Relaxed structures: Fm-3m NaI(100) on I4/mmm SrO2(001)

5 cells of NaI(100) on 8 of SrO2(001), with [031] along [110]; the film is strained by −1.0% and −1.0% in the plane and +0.7% along its normal. The learned potential PET-MAD placed the film on the substrate, for up to three pairs of terminations. DFT then relaxed up to 6 Å on each side of the interface, with the rest of the substrate held and the rest of the film rigid, and the same atoms of each slab alone.

The interface (30 I, 30 Na, 96 O and 48 Sr atoms), relaxed in r2SCAN+rVV10:
204
Lattice="7.0633 7.0633 0 -7.0633 7.0633 0 0 0 50.4" pbc="T T F"
O -0.004 3.525 6.667
O -3.536 7.056 6.667
O -0.004 7.056 6.667
O 3.528 7.056 6.667
O -3.535 10.588 6.667
O -0.004 10.588 6.667
O 3.528 10.588 6.667
O -0.004 14.12 6.667
Sr -1.77 5.291 7.466
Sr 1.762 5.291 7.466
Sr -5.301 8.822 7.466
Sr -1.77 8.822 7.466
Sr 1.762 8.822 7.466
Sr 5.294 8.822 7.466
Sr -1.77 12.354 7.466
Sr 1.762 12.354 7.466
O -0.003 3.525 8.175
O -3.535 7.057 8.175
O -0.003 7.057 8.175
O 3.528 7.057 8.175
O -3.535 10.588 8.175
O -0.003 10.588 8.175
O 3.528 10.588 8.175
O -0.003 14.12 8.175
O 1.756 1.771 10.019
O -1.775 5.303 10.019
O 1.756 5.303 10.019
O 5.288 5.303 10.019
O -1.775 8.835 10.019
O 1.756 8.835 10.019
O 5.288 8.835 10.019
O 1.756 12.366 10.019
Sr -0.005 3.532 10.77
Sr 3.527 3.532 10.77
Sr -3.536 7.064 10.77
Sr -0.005 7.064 10.77
Sr 3.527 7.064 10.77
Sr 7.059 7.064 10.77
Sr -0.005 10.595 10.77
Sr 3.527 10.596 10.77
O -1.766 1.766 11.511
O 1.766 1.766 11.511
O -5.298 5.298 11.511
O -1.766 5.298 11.511
O 1.766 5.298 11.511
O 5.298 5.298 11.511
O -1.766 8.829 11.511
O 1.766 8.829 11.511
O 0 0 13.333
O -3.532 3.532 13.333
O 0 3.532 13.333
O 3.532 3.532 13.333
O -3.532 7.063 13.333
O 0 7.063 13.333
O 3.532 7.063 13.333
O 0 10.595 13.333
Sr -1.766 1.766 14.082
Sr 1.766 1.766 14.082
Sr -5.298 5.298 14.082
Sr -1.766 5.298 14.082
Sr 1.766 5.298 14.082
Sr 5.298 5.298 14.082
Sr -1.766 8.829 14.082
Sr 1.766 8.829 14.082
O 0 0 14.831
O -3.532 3.532 14.831
O 0 3.532 14.831
O 3.532 3.532 14.831
O -3.532 7.063 14.831
O 0 7.063 14.831
O 3.532 7.063 14.831
O 0 10.595 14.831
O -1.766 1.766 16.653
O 1.766 1.766 16.653
O -5.298 5.298 16.653
O -1.766 5.298 16.653
O 1.766 5.298 16.653
O 5.298 5.298 16.653
O -1.766 8.829 16.653
O 1.766 8.829 16.653
Sr 0 0 17.402
Sr -3.532 3.532 17.402
Sr 0 3.532 17.402
Sr 3.532 3.532 17.402
Sr -3.532 7.063 17.402
Sr 0 7.063 17.402
Sr 3.532 7.063 17.402
Sr 0 10.595 17.402
O -1.766 1.766 18.151
O 1.766 1.766 18.151
O -5.298 5.298 18.151
O -1.766 5.298 18.151
O 1.766 5.298 18.151
O 5.298 5.298 18.151
O -1.766 8.829 18.151
O 1.766 8.829 18.151
O 0 0 19.973
O -3.532 3.532 19.973
O 0 3.532 19.973
O 3.532 3.532 19.973
O -3.532 7.063 19.973
O 0 7.063 19.973
O 3.532 7.063 19.973
O 0 10.595 19.973
Sr -1.769 1.77 20.709
Sr -5.291 5.305 20.727
Sr -1.771 5.304 20.724
Sr 1.759 5.292 20.731
Sr -5.288 8.834 20.73
Sr -1.758 8.822 20.726
Sr 1.762 8.82 20.726
Sr -1.76 12.355 20.709
O -3.537 3.552 21.459
O -0.019 3.551 21.46
O -0.024 7.05 21.467
O 3.52 7.045 21.451
O -7.045 7.08 21.451
O -3.503 7.074 21.467
O -3.508 10.575 21.46
O 0.011 10.573 21.459
O 5.248 8.83 23.207
O -1.713 12.364 23.207
O 1.765 1.817 23.284
O 1.769 5.253 23.285
O -5.286 5.359 23.275
O 1.757 8.773 23.276
O -1.812 5.303 23.435
O -1.717 8.831 23.433
Sr -0.009 0.033 23.92
Sr 3.543 7.034 23.921
Sr -0.025 3.518 24.01
Sr -3.504 10.614 24.012
Sr 0.04 10.618 23.994
Sr 3.495 10.576 23.991
Sr 0.022 7.036 24.128
Sr -3.551 7.097 24.125
O 5.273 8.818 24.708
O -1.737 12.375 24.709
O 1.755 1.799 24.787
O -5.313 5.319 24.776
O 1.78 5.267 24.788
O 1.788 8.81 24.777
O -1.809 5.262 24.941
O -1.72 8.866 24.939
Na -2.366 4.979 27.38
Na -1.167 9.164 27.403
I 0.383 6.431 27.648
I -3.918 7.71 27.647
I 1.763 10.603 27.621
I -0.997 2.117 27.692
I 4.523 4.963 27.691
Na 1.763 3.54 27.775
Na 3.18 7.852 27.842
Na 0.345 13.355 27.843
I -2.478 4.945 30.817
I -1.061 9.198 30.818
Na -1.066 2.147 30.891
I 1.762 3.538 30.906
Na 4.588 4.933 30.891
Na 0.32 6.376 30.874
Na -3.859 7.763 30.874
I 3.175 7.772 30.927
Na 1.763 10.603 30.856
I 0.348 13.434 30.927
I -1.065 2.127 34.094
Na 1.761 3.539 34.094
Na -2.477 4.952 34.094
I 4.586 4.952 34.094
I 0.348 6.365 34.094
I -3.89 7.777 34.094
Na 3.174 7.777 34.094
Na -1.065 9.19 34.094
I 1.761 10.603 34.094
Na 0.348 13.428 34.094
Na -1.065 2.127 37.306
I 1.761 3.539 37.306
I -2.477 4.952 37.306
Na 4.586 4.952 37.306
Na 0.348 6.365 37.306
Na -3.89 7.777 37.306
I 3.174 7.777 37.306
I -1.065 9.19 37.306
Na 1.761 10.603 37.306
I 0.348 13.428 37.306
I -1.062 2.13 40.474
Na 1.771 3.546 40.542
Na -2.467 4.959 40.542
I 4.589 4.956 40.474
I 0.351 6.368 40.474
I -3.887 7.781 40.474
Na 3.184 7.784 40.542
Na -1.054 9.197 40.542
I 1.764 10.606 40.474
Na 0.358 13.435 40.542
Na -1.058 2.131 43.583
Na 4.593 4.957 43.583
Na 0.355 6.369 43.583
Na -3.883 7.782 43.583
Na 1.767 10.607 43.583
I 1.767 3.544 43.767
I -2.471 4.956 43.767
I 3.18 7.782 43.767
I -1.058 9.194 43.767
I 0.354 13.432 43.767

The strained slab of Fm-3m NaI(100) alone (30 I and 30 Na atoms), relaxed in r2SCAN+rVV10:
60
Lattice="7.0633 7.0633 0 -7.0633 7.0633 0 0 0 30.24" pbc="T T F"
I -1.062 2.131 7.053
I 4.589 4.956 7.053
I 0.351 6.369 7.053
I -3.887 7.781 7.053
I 1.764 10.607 7.053
Na 1.764 3.542 7.237
Na -2.474 4.955 7.237
Na 3.176 7.78 7.237
Na -1.062 9.193 7.237
Na 0.351 13.431 7.237
Na -1.064 2.13 10.279
I 1.761 3.544 10.346
I -2.477 4.956 10.346
Na 4.587 4.955 10.279
Na 0.349 6.367 10.279
Na -3.889 7.78 10.279
I 3.174 7.782 10.346
I -1.064 9.194 10.346
Na 1.762 10.605 10.279
I 0.349 13.432 10.346
I -1.066 2.128 13.514
Na 1.759 3.541 13.514
Na -2.479 4.953 13.514
I 4.585 4.953 13.514
I 0.347 6.366 13.514
I -3.891 7.779 13.514
Na 3.172 7.779 13.514
Na -1.066 9.191 13.514
I 1.759 10.604 13.514
Na 0.347 13.429 13.514
Na -1.066 2.128 16.726
I 1.759 3.541 16.726
I -2.479 4.953 16.726
Na 4.585 4.953 16.726
Na 0.347 6.366 16.726
Na -3.891 7.779 16.726
I 3.172 7.779 16.726
I -1.066 9.191 16.726
Na 1.759 10.604 16.726
I 0.347 13.429 16.726
I -1.063 2.132 19.894
I 4.588 4.957 19.894
I 0.35 6.37 19.894
I -3.888 7.782 19.894
I 1.762 10.608 19.894
Na 1.769 3.547 19.962
Na -2.468 4.96 19.962
Na 3.182 7.785 19.962
Na -1.056 9.198 19.962
Na 0.357 13.436 19.962
Na -1.059 2.133 23.003
Na 4.591 4.958 23.003
Na 0.353 6.371 23.003
Na -3.885 7.783 23.003
Na 1.766 10.609 23.003
I 1.765 3.545 23.187
I -2.473 4.958 23.187
I 3.178 7.783 23.187
I -1.06 9.195 23.187
I 0.353 13.433 23.187
